Relaxed structures from a DFT study of Ca on Zn's site in Zn2SnO4 (P4122)

They can include metastable forms and reference structures, such as a clean host or a free molecule. Learned potentials proposed many of the starting structures, and made any amorphous part.

A periodic cell (64 O, 16 Sn and 32 Zn atoms), relaxed in r2SCAN:
112
Lattice="6.133 6.133 -8.6148 6.133 -6.133 -8.6148 -6.133 6.133 -8.6148" pbc="T T T"
Zn 4.755 6.133 -23.691
O 6.073 4.569 -23.636
O 4.556 3.205 -21.618
O 4.566 6.077 -21.59
O 7.709 3.205 -21.456
Zn 6.133 4.761 -21.537
O 2.926 4.555 -19.467
Sn 7.564 3.067 -19.383
O 6.193 4.568 -19.438
O 2.926 1.578 -19.299
O 6.193 1.564 -19.329
O 9.059 1.578 -19.299
O 2.926 7.711 -19.299
Zn 4.575 4.575 -18.311
O 1.567 0.056 -17.282
O 7.7 0.056 -17.282
O 1.577 2.928 -17.311
O 7.71 2.928 -17.311
O 1.567 6.189 -17.282
O 1.577 9.061 -17.311
O 4.566 0.056 -17.177
O 10.699 0.056 -17.177
Sn 3.066 1.432 -17.229
Zn 6.133 1.372 -17.23
Sn 9.199 1.432 -17.229
O 4.566 6.189 -17.177
Sn 3.066 7.565 -17.23
O 4.556 2.928 -17.149
Zn 1.558 4.576 -16.148
O 3.207 1.578 -15.16
O 9.34 1.578 -15.16
O 3.207 7.711 -15.16
Zn 4.755 0 -15.076
O -0.059 1.565 -15.13
O 6.074 1.565 -15.13
Sn -1.431 3.067 -15.076
Sn 4.702 3.067 -15.076
Zn -1.378 6.133 -15.076
Zn 4.755 6.133 -15.076
O -0.059 7.697 -15.13
Sn -1.431 9.199 -15.076
O 3.207 -1.578 -14.992
O 6.074 -1.564 -15.021
O 9.34 -1.578 -14.992
O -0.059 4.569 -15.021
O 3.207 4.555 -14.992
O 6.073 4.569 -15.021
Zn 1.558 1.557 -14.004
Zn 7.691 1.557 -14.004
Zn 1.559 7.69 -14.004
O 4.556 -2.928 -13.004
O 4.566 -0.056 -12.975
O -1.577 3.205 -13.004
O 4.556 3.205 -13.004
O -1.567 6.077 -12.975
O 4.566 6.077 -12.975
Sn 3.066 -1.432 -12.922
Zn 6.133 -1.372 -12.922
Sn 9.199 -1.432 -12.922
O 1.567 -0.056 -12.869
O 7.7 -0.056 -12.869
Sn 3.066 4.701 -12.922
Zn 0 4.761 -12.922
Zn 6.133 4.761 -12.922
O 1.567 6.077 -12.869
O 7.709 -2.928 -12.841
O 1.576 3.205 -12.841
O 7.709 3.205 -12.841
Zn -1.558 1.558 -11.841
Zn 4.575 1.558 -11.841
Zn -1.558 7.69 -11.841
O 2.926 -1.578 -10.852
O -3.207 4.555 -10.852
O 2.926 4.555 -10.852
Sn 7.564 -3.066 -10.768
O 6.192 -1.565 -10.823
Zn 1.378 0 -10.768
Zn 7.511 0 -10.768
Sn 1.431 3.067 -10.768
Sn 7.564 3.067 -10.768
O 0.06 4.568 -10.823
O 6.192 4.568 -10.823
Zn 1.378 6.133 -10.768
O 6.193 -4.569 -10.714
O 0.06 1.564 -10.714
O 2.926 1.578 -10.684
O 6.193 1.564 -10.714
Zn 4.575 -1.558 -9.696
Zn -1.558 4.576 -9.696
Zn 4.575 4.575 -9.696
O 1.567 0.056 -8.667
O 1.577 2.928 -8.696
Zn 6.133 -4.761 -8.615
O 4.566 0.056 -8.562
Zn 0 1.372 -8.615
Sn 3.066 1.432 -8.615
Zn 6.133 1.372 -8.615
O 4.556 -3.205 -8.534
O -1.577 2.928 -8.534
O 4.556 2.928 -8.534
Zn 1.558 -1.557 -7.533
Zn -4.575 4.576 -7.533
Zn 1.558 4.576 -7.533
O -0.059 1.565 -6.516
O 3.207 1.578 -6.545
Sn -1.431 3.067 -6.461
O 3.207 -1.578 -6.377
Zn 1.558 1.557 -5.389
Sn 3.066 -1.432 -4.307
O 1.567 -0.056 -4.255
Zn -1.558 1.558 -3.226
Zn 1.378 0 -2.154

A periodic cell (1 Ca, 64 O, 16 Sn and 31 Zn atoms), relaxed in r2SCAN:
112
Lattice="6.133 6.133 -8.6148 6.133 -6.133 -8.6148 -6.133 6.133 -8.6148" pbc="T T T"
O 6.074 4.588 -23.658
Zn 4.696 6.136 -23.647
O 4.573 3.22 -21.636
O 4.559 6.074 -21.567
O 7.715 3.21 -21.463
Zn 6.137 4.768 -21.544
O 2.943 4.567 -19.477
Sn 7.572 3.069 -19.393
O 6.197 4.569 -19.443
O 2.97 1.584 -19.327
O 6.2 1.572 -19.349
O 9.064 1.58 -19.289
O 2.92 7.715 -19.298
Zn 4.583 4.575 -18.311
O 7.647 0.059 -17.285
Sn 3.125 1.437 -17.259
O 7.676 2.936 -17.319
O 1.669 2.967 -17.346
O 1.569 6.191 -17.284
O 1.574 9.045 -17.313
O 4.615 0.06 -17.177
Zn 6.133 1.404 -17.231
Sn 9.133 1.436 -17.207
O 4.565 6.19 -17.179
Sn 3.069 7.567 -17.233
O 10.527 -0.034 -17.124
O 4.587 2.934 -17.143
Zn 7.679 4.576 -16.151
Zn 1.585 10.68 -16.152
Zn 1.562 4.58 -16.149
O 3.199 1.58 -15.176
O 3.208 7.712 -15.164
Zn 4.764 0 -15.076
O 6.064 1.572 -15.114
O 9.297 1.583 -15.137
Sn 4.692 3.069 -15.068
Zn -1.376 6.138 -15.081
Zn 4.753 6.134 -15.079
O -0.058 7.705 -15.133
Sn -1.43 9.209 -15.087
O 3.217 -1.574 -14.993
O 6.078 -1.567 -15.018
O 9.33 -1.582 -14.985
O -0.118 1.57 -14.975
Sn -1.476 3.076 -15.045
O -0.072 4.557 -15.03
O 3.203 4.557 -14.99
O 6.066 4.569 -15.019
Zn 1.567 1.566 -13.974
Zn 7.661 1.567 -13.966
Zn 1.56 7.693 -14.006
O 4.558 -2.919 -13.014
O 4.568 -0.055 -12.973
O -1.597 3.217 -12.986
O 4.548 3.209 -12.999
O -1.566 6.074 -12.99
O 4.555 6.069 -12.983
O 7.729 -2.914 -12.858
Sn 3.074 -1.434 -12.925
Zn 6.134 -1.373 -12.922
Sn 9.202 -1.431 -12.927
O 1.576 -0.062 -12.866
O 7.697 -0.059 -12.857
Sn 3.057 4.699 -12.923
Zn -0.003 4.759 -12.924
Zn 6.128 4.767 -12.919
O 1.563 6.078 -12.875
O 1.573 3.213 -12.833
O 7.691 3.219 -12.828
Zn -1.528 7.701 -11.883
Zn 4.562 7.698 -11.876
Zn -1.563 1.566 -11.835
Zn 4.571 1.56 -11.84
O 2.928 -1.575 -10.858
O -3.198 4.551 -10.864
O 2.913 4.559 -10.855
Sn 7.605 -3.063 -10.799
O 6.202 -1.578 -10.816
Zn 1.378 0 -10.769
Zn 7.506 0.004 -10.766
Sn 1.426 3.068 -10.767
Sn 7.561 3.077 -10.761
O 0.053 4.566 -10.829
O 6.191 4.589 -10.805
Zn 1.366 6.133 -10.771
O 0.058 1.564 -10.712
O 2.923 1.579 -10.683
O 6.189 1.571 -10.714
Zn 4.568 -1.554 -9.697
Zn 4.546 4.548 -9.697
Zn -1.56 4.578 -9.694
O 1.565 0.058 -8.668
O 1.576 2.929 -8.699
O -4.397 6.097 -8.725
Ca 6.133 -4.785 -8.617
O 4.562 0.058 -8.564
Zn -0.001 1.373 -8.615
Sn 3.063 1.434 -8.613
Zn 6.132 1.367 -8.615
O 4.461 -3.168 -8.5
O -1.578 2.929 -8.533
O 4.558 2.913 -8.536
Zn 1.557 4.579 -7.538
O -0.059 1.565 -6.518
O 3.21 1.582 -6.548
Sn -1.428 3.068 -6.464
O 3.186 -1.565 -6.372
Zn 1.562 1.567 -5.395
Sn 3.064 -1.432 -4.309
O 1.573 -0.06 -4.281
O 0.113 1.567 -2.259
Zn 1.435 0.003 -2.201

A periodic cell (1 Ca, 64 O, 16 Sn and 31 Zn atoms, charge +2), relaxed in r2SCAN:
112
Lattice="6.133 6.133 -8.6148 6.133 -6.133 -8.6148 -6.133 6.133 -8.6148" pbc="T T T"
O 6.029 4.705 -23.732
Zn 4.706 6.228 -23.421
O 4.563 3.242 -21.652
O 7.668 3.236 -21.48
Sn 3.07 4.702 -21.529
Zn 6.144 4.779 -21.536
O 4.553 6.075 -21.466
O 3.005 4.616 -19.453
O 8.935 1.635 -19.362
Sn 7.493 3.109 -19.404
O 6.178 4.623 -19.438
O 2.872 1.544 -19.32
O 6.142 1.585 -19.328
Sn 1.615 3.169 -19.331
O 2.938 7.678 -19.289
Zn 4.63 4.606 -18.253
O 7.833 0.076 -17.3
Sn 3.207 1.384 -17.253
Sn 9.201 1.559 -17.312
O 1.718 2.964 -17.321
O 7.687 2.966 -17.325
O 1.559 6.185 -17.299
O 1.571 9.033 -17.327
O 4.688 0.026 -17.169
Zn 6.209 1.368 -17.212
O 4.608 2.914 -17.154
Sn 3.065 7.559 -17.217
O 4.575 6.203 -17.144
Ca 0.159 1.418 -16.932
Zn 1.556 4.63 -16.118
Zn 1.612 10.636 -16.143
O 9.383 1.513 -15.229
O 3.211 1.551 -15.178
O 3.203 7.714 -15.151
O 6.095 1.55 -15.132
Sn 4.708 3.05 -15.075
Zn 4.769 6.122 -15.082
Zn -1.385 6.182 -15.071
O -0.066 7.757 -15.145
Sn -1.424 9.266 -15.115
O 3.233 -1.582 -14.977
O 6.108 -1.586 -14.994
O 9.366 -1.488 -14.994
Zn 4.793 -0.018 -15.042
Sn -1.498 3.13 -15.012
O 3.2 4.525 -15.021
O -0.084 4.59 -15.027
O 6.076 4.552 -15.009
O -0.142 1.617 -14.798
Zn 7.691 1.535 -13.994
Zn 1.547 7.703 -14.012
Zn 1.628 1.567 -13.907
O 4.556 -2.958 -12.995
O 4.531 3.177 -13.015
O -1.621 3.255 -12.965
Sn 3.033 4.675 -12.969
O 4.54 6.029 -13.026
O -1.592 6.098 -12.994
Sn 3.073 -1.45 -12.911
Zn 6.134 -1.429 -12.9
O 1.584 -0.07 -12.856
O 4.591 -0.096 -12.949
O 7.69 -0.085 -12.85
O 7.734 3.181 -12.861
Zn 6.122 4.725 -12.932
Zn -0.017 4.777 -12.911
O 1.557 6.084 -12.895
O 7.725 -2.959 -12.77
O 1.552 3.22 -12.835
Zn 4.325 7.641 -11.987
Zn -1.544 7.712 -11.904
Zn 4.568 1.539 -11.849
Zn -1.545 1.614 -11.802
O 6.232 4.478 -10.878
O 2.905 4.563 -10.898
O 6.202 -1.688 -10.778
O 2.919 -1.579 -10.848
Zn 1.396 0.031 -10.766
Zn 7.496 0.007 -10.765
Sn 7.606 3.006 -10.797
Sn 1.424 3.089 -10.764
O -3.193 4.532 -10.848
O 0.058 4.596 -10.824
Zn 1.356 6.158 -10.795
O 6.188 1.535 -10.719
O 0.067 1.588 -10.701
O 2.93 1.603 -10.681
Zn 4.574 4.386 -9.907
Zn 4.539 -1.517 -9.674
Zn -1.549 4.543 -9.69
O 4.712 6.393 -9.411
O 1.565 0.086 -8.67
O 1.581 2.961 -8.696
O -4.367 6.088 -8.704
O 4.558 0.09 -8.551
Zn 0.002 1.399 -8.612
Zn 6.132 1.385 -8.616
Sn 3.056 1.461 -8.607
O 4.543 2.969 -8.557
O 4.534 -3.145 -8.479
O -1.578 2.919 -8.523
Zn 1.53 -1.52 -7.549
Zn 1.564 4.597 -7.543
O -0.047 1.561 -6.505
O 3.207 1.64 -6.542
Sn -1.419 3.06 -6.461
O 3.154 -1.545 -6.358
Zn 1.563 1.543 -5.383
Sn 3.032 -1.398 -4.289
O 1.521 -0.026 -4.169
Zn 1.397 -0.108 -2.089
O -0.576 1.004 -1.825

A periodic cell (1 Ca, 64 O, 16 Sn and 31 Zn atoms, charge +1, atomic moments summing to 0.7 μB), relaxed in r2SCAN:
112
Lattice="6.133 6.133 -8.6148 6.133 -6.133 -8.6148 -6.133 6.133 -8.6148" pbc="T T T"
Zn 4.866 6.135 -23.628
O 6.103 4.504 -23.478
O 4.508 3.205 -21.604
O 4.59 6.093 -21.558
Zn 6.128 4.737 -21.462
O 7.727 3.185 -21.421
O 2.947 4.564 -19.514
Sn 7.58 3.066 -19.352
O 6.212 4.574 -19.42
O 2.884 1.52 -19.315
O 6.179 1.575 -19.306
O 9.068 1.583 -19.293
O 2.935 7.703 -19.307
Zn 4.581 4.63 -18.336
O 1.717 3.036 -17.397
O 7.657 0.036 -17.271
Sn 3.166 1.596 -17.304
O 7.683 2.905 -17.281
O 1.571 6.186 -17.299
O 1.552 9.011 -17.334
O 4.456 0.068 -17.2
Zn 6.136 1.363 -17.222
Sn 9.155 1.432 -17.174
O 4.63 2.985 -17.154
O 4.562 6.2 -17.173
Zn 0.003 7.499 -17.229
Sn 3.064 7.568 -17.24
Zn 1.557 4.639 -16.115
Zn 1.522 10.497 -16.031
O 3.141 1.599 -15.243
O 3.193 7.724 -15.169
O 6.046 -1.539 -15.052
Zn 4.696 0.007 -15.09
O 6.031 1.557 -15.14
O 9.335 1.567 -15.085
Sn 4.696 3.089 -15.067
Zn -1.366 6.133 -15.068
Zn 4.739 6.152 -15.076
O -0.049 7.691 -15.111
O 3.184 -1.572 -14.999
O 9.408 -1.504 -15.043
O -0.104 1.622 -14.99
Sn -1.509 3.105 -14.975
O -0.064 4.556 -15.004
O 3.199 4.562 -14.987
O 6.07 4.576 -15.032
Sn -1.43 9.187 -15.049
Zn 7.653 1.573 -13.99
Zn 1.564 7.681 -13.978
Zn 1.556 1.578 -13.938
O 4.552 -2.904 -13.033
Sn 9.21 -1.377 -12.968
Zn 6.116 -1.342 -12.957
O 4.539 -0.049 -13.002
O 4.525 3.171 -13.022
Zn 6.152 4.745 -12.998
O -1.553 6.09 -12.957
O 4.564 6.072 -12.997
O 7.726 -2.877 -12.931
Sn 3.053 -1.438 -12.916
O 1.572 -0.052 -12.854
O 7.682 -0.046 -12.877
O 7.746 3.205 -12.857
O -1.586 3.261 -12.924
Sn -3.075 4.747 -12.878
Sn 3.08 4.694 -12.904
Zn 0.01 4.768 -12.901
O 1.586 3.223 -12.805
O 1.58 6.071 -12.846
Zn -1.529 7.705 -11.865
Zn 4.53 7.707 -11.909
Zn 4.565 1.543 -11.843
Zn -1.542 1.577 -11.826
O 6.182 4.491 -10.989
Sn 7.602 -3.038 -10.894
O 2.922 -1.562 -10.849
O 6.189 -1.575 -10.836
Zn 1.396 0.023 -10.766
Zn 7.499 -0.008 -10.771
Sn 7.577 3.038 -10.799
O -3.256 4.6 -10.812
O 0.075 4.593 -10.796
O 2.966 4.563 -10.821
Zn 1.398 6.159 -10.764
O 0.072 1.581 -10.697
O 2.934 1.593 -10.666
O 6.188 1.55 -10.729
Sn 1.442 3.088 -10.739
Zn 4.655 4.401 -9.793
Zn 4.557 -1.489 -9.709
Zn -1.568 4.563 -9.714
O 1.572 0.056 -8.661
O 1.586 2.928 -8.675
O -5.135 5.8 -8.71
Ca 6.076 -4.424 -8.64
Zn 0.003 1.369 -8.614
Sn 3.066 1.431 -8.598
O 5.583 5.731 -8.573
O 4.574 0.077 -8.543
O -1.596 2.94 -8.544
O 4.568 2.899 -8.508
O 4.387 -3.021 -8.436
Zn 1.569 -1.553 -7.529
Zn 1.56 4.562 -7.519
O -0.07 1.576 -6.531
O 3.207 1.59 -6.535
Sn -1.438 3.076 -6.482
O 3.181 -1.526 -6.323
Zn 1.55 1.569 -5.417
O 1.559 -0.03 -4.28
O 0.088 1.611 -2.273
Zn 1.264 -0.016 -2.238

A periodic cell (1 Ca, 64 O, 16 Sn and 31 Zn atoms), relaxed in r2SCAN:
112
Lattice="6.133 6.133 -8.6148 6.133 -6.133 -8.6148 -6.133 6.133 -8.6148" pbc="T T T"
Zn 4.687 6.113 -23.711
O 6.07 4.575 -23.636
O 4.552 3.203 -21.623
O 4.569 6.075 -21.586
Sn 3.065 4.701 -21.531
Zn 6.114 4.698 -21.515
O 7.717 3.155 -21.435
O 2.921 4.566 -19.465
Sn 7.554 3.058 -19.373
O 6.176 4.549 -19.412
O 2.925 1.583 -19.326
O 6.18 1.562 -19.328
O 9.049 1.566 -19.302
O 2.926 7.718 -19.297
Zn 4.565 4.585 -18.303
O 1.582 0.078 -17.268
O 7.691 0.051 -17.284
Sn 3.106 1.442 -17.277
O 1.598 2.93 -17.314
O 7.688 2.922 -17.31
O 1.567 6.201 -17.282
O 1.575 9.069 -17.314
O 4.582 0.05 -17.203
O 10.671 0.051 -17.2
Zn 6.138 1.368 -17.227
Sn 9.182 1.432 -17.241
O 4.582 2.948 -17.169
O 4.559 6.202 -17.174
Sn 3.063 7.579 -17.227
Zn 1.556 4.586 -16.156
Zn 7.676 4.574 -16.165
O -0.229 1.555 -15.251
O 3.349 1.556 -15.247
O 9.278 1.588 -15.174
O 3.209 7.714 -15.161
Zn 4.77 0.006 -15.082
O 6.096 1.577 -15.132
Sn 4.73 3.084 -15.094
Zn -1.37 6.136 -15.078
Zn 4.744 6.151 -15.074
O -0.059 7.701 -15.134
Sn -1.432 9.202 -15.077
O 3.199 -1.583 -14.969
O 6.072 -1.558 -15.016
O 9.334 -1.576 -14.986
O -0.073 4.545 -15.034
O 3.197 4.543 -14.98
O 6.073 4.596 -15.018
Ca 1.543 1.554 -13.997
Zn 7.679 1.566 -13.99
Zn 1.56 7.691 -14.006
O 4.58 -2.944 -13.005
O 4.541 -0.067 -12.962
O -1.595 3.201 -13.027
O 4.536 3.202 -13.015
O -1.566 6.071 -12.982
O 4.581 6.088 -12.974
Sn 3.082 -1.502 -12.883
Zn 6.134 -1.362 -12.922
O 7.7 -0.054 -12.863
Sn 3.079 4.734 -12.898
Zn 0.001 4.772 -12.919
Zn 6.136 4.766 -12.921
O 1.572 6.1 -12.869
O 7.711 -2.922 -12.836
O 7.7 3.217 -12.833
O 1.553 -0.216 -12.742
O 1.551 3.352 -12.746
Zn -1.55 7.688 -11.854
Zn -1.564 1.566 -11.839
Zn 4.576 1.561 -11.837
Zn 4.568 7.693 -11.829
O -3.213 4.562 -10.854
Sn 7.564 -3.057 -10.768
O 2.938 -1.617 -10.819
O 6.193 -1.557 -10.823
Zn 7.512 0.008 -10.765
Sn 7.565 3.072 -10.768
O 0.045 4.592 -10.797
O 2.942 4.589 -10.824
O 6.195 4.575 -10.822
Zn 1.365 6.147 -10.774
O 6.195 -4.562 -10.712
Zn 1.363 -0.017 -10.728
O 0.069 1.589 -10.72
O 2.92 1.601 -10.68
O 6.192 1.571 -10.712
Sn 1.433 3.114 -10.719
Zn 4.575 -1.551 -9.692
Zn -1.569 4.573 -9.695
Zn 4.578 4.572 -9.694
O 1.565 0.069 -8.663
O 1.577 2.928 -8.672
Zn 6.106 -4.764 -8.649
O 4.503 -3.185 -8.56
O 4.566 0.066 -8.56
Zn -0.007 1.379 -8.614
Sn 3.07 1.439 -8.611
Zn 6.132 1.38 -8.615
O -1.58 2.932 -8.529
O 4.559 2.928 -8.529
Zn -4.572 4.576 -7.536
Zn 1.557 4.583 -7.53
Sn 4.623 -3.042 -6.497
O -0.059 1.575 -6.517
O 3.208 1.583 -6.543
Sn -1.433 3.073 -6.462
O 3.177 -1.545 -6.379
Zn 1.557 1.564 -5.387
Sn 3.062 -1.43 -4.305
O 1.57 -0.049 -4.25
Zn 1.381 0.004 -2.15

A periodic cell (1 Ca, 64 O, 16 Sn and 31 Zn atoms, charge +2), relaxed in r2SCAN:
112
Lattice="6.133 6.133 -8.6148 6.133 -6.133 -8.6148 -6.133 6.133 -8.6148" pbc="T T T"
O 6.069 4.608 -23.585
O 4.525 3.175 -21.628
O 4.677 6.085 -21.582
O 7.715 3.401 -21.528
Zn 6.012 4.532 -21.501
Sn 3.086 4.706 -21.518
Zn 4.404 7.686 -20.364
O 6.181 4.601 -19.46
O 6.186 1.653 -19.373
O 9.048 1.656 -19.359
Sn 7.598 3.122 -19.44
O 2.974 4.543 -19.448
O 2.941 1.546 -19.266
O 2.874 7.672 -19.239
Zn 4.556 4.525 -18.24
O 7.657 2.993 -17.375
O 7.642 0.101 -17.311
O 10.619 0.076 -17.251
Zn 6.097 1.461 -17.271
Sn 9.142 1.471 -17.286
O 1.596 2.877 -17.275
O 1.588 9.031 -17.271
O 4.586 0.057 -17.179
Sn 3.021 1.345 -17.199
O 1.578 6.149 -17.237
O 4.603 6.17 -17.173
Zn 0.018 7.476 -17.197
Sn 3.067 7.529 -17.181
O 4.459 2.856 -17.005
Zn 1.545 4.521 -16.11
Zn 7.658 4.566 -16.116
Zn 1.563 10.687 -16.119
O -0.276 1.593 -15.349
Zn 10.784 -0.009 -15.191
O 9.238 1.617 -15.221
Zn 4.969 -0.077 -15.141
O 6.08 1.583 -15.124
Zn 4.757 6.099 -15.054
Zn -1.39 6.161 -15.053
O -0.059 7.727 -15.115
O 3.24 7.662 -15.127
Sn -1.437 9.216 -15.096
O 9.35 -1.542 -14.984
O 3.254 1.192 -14.978
Sn 4.706 3.051 -14.964
O 6.067 4.55 -14.978
O -0.109 4.568 -15.034
O 3.197 4.492 -14.947
O 2.334 0.51 -14.032
Zn 7.689 1.575 -13.976
Zn 1.572 7.735 -14.024
Ca 0.543 1.548 -13.354
Sn 3.192 -1.372 -13.056
O -1.568 3.113 -13.061
O 4.578 -2.927 -13.001
O -1.567 6.041 -12.962
O 4.593 6.078 -12.957
Zn 6.213 -1.433 -12.902
O 4.726 -0.081 -12.941
O 4.532 3.205 -12.939
Sn -3.047 4.649 -12.888
Zn 0.021 4.811 -12.939
Sn 3.068 4.761 -12.881
Zn 6.159 4.77 -12.89
O 1.577 6.168 -12.856
O 7.749 -2.932 -12.808
O 7.758 -0.042 -12.842
O 7.716 3.186 -12.793
O 1.55 3.399 -12.757
Zn 4.577 1.545 -11.817
Zn -1.587 7.649 -11.839
O 2.857 -1.379 -10.995
O 0.138 1.533 -10.969
O 6.226 -1.583 -10.801
O -3.185 4.501 -10.824
O 0.025 4.586 -10.782
O 2.921 4.619 -10.806
O 6.196 4.57 -10.809
Zn 1.311 6.175 -10.782
O 6.216 -4.564 -10.718
Sn 7.61 -3.076 -10.734
Zn 7.493 -0.009 -10.732
O 2.889 1.575 -10.686
O 6.18 1.554 -10.668
Sn 1.444 3.139 -10.719
Sn 7.541 3.062 -10.719
Zn 1.342 -0.021 -10.563
Zn 4.564 -1.487 -9.762
Zn 4.575 4.582 -9.711
Zn -1.568 4.538 -9.646
Zn 6.082 -4.775 -8.69
O 1.548 2.91 -8.683
O -4.604 6.137 -8.669
O 4.424 -3.116 -8.642
O 1.559 0.085 -8.601
O 4.554 0.072 -8.565
Sn 3.082 1.455 -8.608
Zn 0.013 1.378 -8.521
O -1.517 2.843 -8.536
O 4.546 2.952 -8.532
Zn 1.594 4.612 -7.573
Sn 4.58 -2.997 -6.589
O -0.022 1.509 -6.457
O 3.22 1.596 -6.543
O -2.842 4.443 -6.465
O 3.154 -1.533 -6.354
Sn -1.374 3.002 -6.448
O 0.023 4.493 -6.399
Zn 1.605 1.54 -5.34
O 1.608 -0.079 -4.222
Zn -1.53 1.568 -3.229
Zn 1.389 -0.014 -2.161
